Relaxed structures: Im-3m Li(110) on P-6m2 MoC(11-20)

5 cells of Li(110) on 3 of MoC(11-20), with [1-1-3] along [1-101]; the film is strained by +0.5% and −0.6% in the plane and +0.1% along its normal. The learned potential PET-MAD placed the film on the substrate, for up to three pairs of terminations. DFT then relaxed up to 6 Å on each side of the interface, with the rest of the substrate held and the rest of the film rigid, and the same atoms of each slab alone.

The strained slab of Im-3m Li(110) alone (Li25), relaxed in r2SCAN+rVV10:
25
Lattice="2.8197 5.0381 0 -5.6394 5.0381 0 0 0 23.04" pbc="T T F"
Li 1.389 2.868 6.742
Li -1.43 3.876 6.742
Li -4.25 4.884 6.742
Li 1.389 5.891 6.742
Li -1.43 6.899 6.742
Li -0.016 1.857 9.104
Li -2.835 2.865 9.104
Li -0.016 4.88 9.104
Li -2.835 5.888 9.104
Li -2.835 8.911 9.104
Li 1.389 2.868 11.517
Li -1.43 3.875 11.517
Li -4.25 4.883 11.517
Li 1.389 5.891 11.517
Li -1.43 6.898 11.517
Li -0.014 1.854 13.934
Li -2.833 2.861 13.934
Li -0.013 4.877 13.934
Li -2.833 5.884 13.934
Li -2.833 8.907 13.934
Li 1.39 2.867 16.298
Li -1.429 3.875 16.298
Li -4.249 4.882 16.298
Li 1.39 5.89 16.298
Li -1.429 6.897 16.298
